Relaxed surfaces of CdSCaBeO4F4 (Amm2)

Miller indices refer to the conventional cell with roughly a = 6.9 Å, b = 6.8 Å, c = 6.1 Å. A slab's termination, or an adsorbate's site, needn't be the most stable one. Unless it was free, the lattice is the bulk crystal's, which may come from another functional.

A (010) slab (3 Be, 3 Ca, 3 Cd, 12 F, 12 O and 3 S atoms), relaxed in r2SCAN:
36
Lattice="6.1134 0 0 0 6.9425 0 0 0 24.3212" pbc="T T F"
F 0.206 3.471 7.585
O 5.938 0 7.658
O 1.792 1.17 8.562
F 4.213 2.264 8.578
Be 5.23 3.471 8.623
F 4.213 4.679 8.578
O 1.792 5.773 8.562
S 0.88 0 8.677
Cd 3.962 0 8.814
Ca 2.102 3.471 8.816
O 0.186 0 9.999
F 6.026 3.471 9.985
F 3.109 3.471 10.923
O 3.1 0 10.969
Cd 0.934 0 12.161
S 3.991 0 12.161
O 4.853 1.189 12.161
F 1.244 2.251 12.161
Be 2.196 3.471 12.161
Ca 5.264 3.471 12.161
F 1.244 4.692 12.161
O 4.853 5.753 12.161
O 3.1 0 13.353
F 3.109 3.471 13.398
O 0.186 0 14.322
F 6.026 3.471 14.337
Cd 3.962 0 15.507
Ca 2.102 3.471 15.505
S 0.88 0 15.644
F 4.213 2.264 15.744
Be 5.23 3.471 15.699
F 4.213 4.679 15.744
O 1.792 1.17 15.759
O 1.792 5.773 15.759
O 5.938 0 16.664
F 0.206 3.471 16.736

A (001) slab (4 Be, 4 Ca, 4 Cd, 16 F, 16 O and 4 S atoms), relaxed in r2SCAN with the first 20 atoms held:
48
Lattice="6.8338 0 0 0 6.9425 0 0 0 27.2873" pbc="T T F"
Cd 0 0 11.438
S 3.417 0 11.453
F 0 2.241 11.789
F 0 4.702 11.789
O 3.417 1.186 12.33
O 3.417 5.756 12.33
Be 0 3.471 12.745
Ca 3.417 3.471 12.765
O 1.19 0 13.623
O 5.643 0 13.623
F 1.234 3.471 13.664
F 5.6 3.471 13.664
S 0 0 14.51
Cd 3.417 0 14.495
F 3.417 2.241 14.845
F 3.417 4.702 14.845
O 0 1.186 15.387
O 0 5.756 15.387
Ca 0 3.471 15.821
Be 3.417 3.471 15.802
O 1.226 0 7.536
O 5.608 0 7.536
S 0 0 8.356
Cd 3.417 0 8.396
F 3.417 2.197 8.649
F 3.417 4.746 8.649
O 0 1.2 9.256
O 0 5.742 9.256
Be 3.417 3.471 9.52
Ca 0 3.471 9.81
F 2.186 3.471 10.504
F 4.648 3.471 10.504
O 2.221 0 10.582
O 4.613 0 10.582
F 2.177 3.471 16.7
F 4.657 3.471 16.7
O 2.228 0 16.822
O 4.606 0 16.822
Cd 0 0 17.461
S 3.417 0 17.744
F 0 2.198 17.926
F 0 4.745 17.926
O 3.417 1.198 18.578
O 3.417 5.744 18.578
Ca 3.417 3.471 18.796
Be 0 3.471 18.93
F 1.334 3.471 19.659
F 5.5 3.471 19.659

A (100) slab (2 Be, 2 Ca, 2 Cd, 8 F, 8 O and 2 S atoms), relaxed in r2SCAN with the first 10 atoms held:
24
Lattice="4.5846 0 0 -0.5086 4.5563 0 0 0 27.8507" pbc="T T F"
F 3.694 0.855 12.168
Ca 1.468 1.641 12.168
F 0.44 3.767 12.168
Be 3.493 3.904 12.168
F 2.855 3.191 13.398
O 1.178 1.317 14.453
S 0.593 0.663 15.639
O 3.7 0.796 15.639
Cd 2.621 2.93 15.639
O 0.381 3.765 15.639
O 1.275 1.425 7.523
S 0.644 0.72 8.639
O 3.736 0.826 8.596
O 0.406 3.805 8.596
Cd 2.629 2.939 8.716
O 1.161 1.298 9.903
F 2.859 3.196 10.932
O 1.176 1.315 16.829
F 2.852 3.188 17.859
Ca 1.476 1.65 19.096
F 3.681 0.819 19.173
F 0.406 3.749 19.173
Be 3.441 3.847 19.168
F 2.763 3.089 20.297

A (120) slab (4 Be, 4 Ca, 4 Cd, 16 F, 16 O and 4 S atoms), relaxed in r2SCAN with the first 20 atoms held:
48
Lattice="6.1134 0 0 -3.0567 7.7378 0 0 0 27.925" pbc="T T F"
S 0.89 3.211 11.644
Cd 3.932 3.211 11.644
F 0.044 6.871 12.07
O 1.767 4.276 12.168
F -1.831 5.222 12.633
O 0.003 2.686 12.712
Be -0.875 6.326 13.177
Ca 2.201 6.326 13.177
O 3.06 2.228 13.641
F -1.831 7.43 13.72
O 4.824 0.638 14.186
F 0.044 5.781 14.284
Cd 0.875 1.702 14.71
S 3.947 1.702 14.71
F 3.101 5.362 15.135
O 4.824 2.767 15.233
F 1.225 3.713 15.699
O 3.06 1.177 15.778
Ca -0.855 4.817 16.242
Be 2.182 4.817 16.242
O 2.764 5.006 7.583
O -1.155 3.919 7.837
S 3.893 4.708 8.506
Cd 0.811 4.727 8.643
O -1.546 5.931 9.002
F 0.175 0.719 9.122
F 1.119 6.842 9.381
O 3.256 3.975 9.638
Be 5.199 0.165 10.006
Ca 2.069 0.052 10.198
F 4.181 1.225 10.535
O 0.016 3.756 10.569
O 1.754 2.139 11.133
F 2.926 7.253 11.21
O 0.179 0.736 16.675
F 1.226 5.917 16.782
F 3.083 4.237 17.339
O -1.245 6.794 17.408
Cd 3.975 0.241 17.684
S 0.881 0.13 17.847
F -0.123 3.916 18.214
O 1.771 1.131 18.495
O 2.889 7.366 18.743
F 4.307 2.078 18.89
Ca 2.157 3.29 19.215
Be -0.916 3.303 19.454
F 4.059 4.156 20.028
F 0.262 2.972 20.375
